Relaxed structures: P-6m2 WC(10-11) on P-6m2 TaN(10-11)

1 cell of WC(10-11) on 1 of TaN(10-11), with [1-210] along [1-210]; the film is strained by +1.3% and +0.9% in the plane and −0.5% along its normal. The learned potential PET-MAD placed the film on the substrate, for up to three pairs of terminations. DFT then relaxed up to 6 Å on each side of the interface, with the rest of the substrate held and the rest of the film rigid, and the same atoms of each slab alone.

The interface (7 C, 7 N, 7 Ta and 7 W atoms), relaxed in r2SCAN+rVV10:
28
Lattice="2.9305 0 0 1.4652 3.8392 0 0 0 38.4" pbc="T T F"
N 2.93 2.987 6.751
Ta 1.47 1.493 6.998
N 2.931 0.914 8.576
Ta 2.932 3.108 8.876
N 1.465 2.589 10.497
Ta 2.931 0.962 10.783
N 1.465 0.446 12.367
Ta 1.465 2.646 12.684
N 2.93 2.128 14.272
Ta 1.465 0.487 14.588
N 1.465 3.807 16.178
Ta 2.929 2.169 16.489
N 1.466 1.652 18.038
Ta 2.929 0.002 18.419
W 1.471 1.643 20.216
C 2.926 3.304 20.226
W 2.928 0 21.987
C 1.465 1.627 22.346
W 2.928 2.152 23.877
C 1.462 3.779 24.175
W 1.46 0.458 25.744
C 2.926 2.095 26.057
W 1.46 2.607 27.626
C 1.459 0.397 27.927
W 2.925 0.917 29.523
C 1.46 2.559 29.812
W 2.928 3.117 31.356
C 2.923 0.824 31.64

The slab of P-6m2 TaN(10-11) alone (7 N and 7 Ta atoms), relaxed in r2SCAN+rVV10:
14
Lattice="2.9305 0 0 1.4652 3.8392 0 0 0 25.6" pbc="T T F"
N 2.93 2.987 7.016
Ta 1.47 1.493 7.262
N 2.931 0.914 8.841
Ta 2.932 3.108 9.14
N 1.465 2.589 10.761
Ta 2.931 0.962 11.048
N 1.465 0.446 12.632
Ta 1.465 2.646 12.949
N 2.931 2.128 14.54
Ta 1.465 0.485 14.85
N 1.466 3.82 16.467
Ta 2.932 2.171 16.762
N 1.467 1.697 18.292
Ta 1.467 3.836 18.635

The strained slab of P-6m2 WC(10-11) alone (7 C and 7 W atoms), relaxed in r2SCAN+rVV10:
14
Lattice="2.9305 0 0 1.4652 3.8392 0 0 0 25.6" pbc="T T F"
W 1.465 1.765 7.092
C 2.928 3.38 7.303
W 2.925 0.05 8.867
C 1.459 1.697 9.162
W 2.925 2.204 10.742
C 4.389 3.838 11.053
W 1.458 0.51 12.612
C 2.923 2.147 12.925
W 1.458 2.659 14.494
C 1.456 0.449 14.795
W 2.922 0.968 16.391
C 1.457 2.611 16.68
W 2.925 3.169 18.224
C 2.92 0.875 18.508
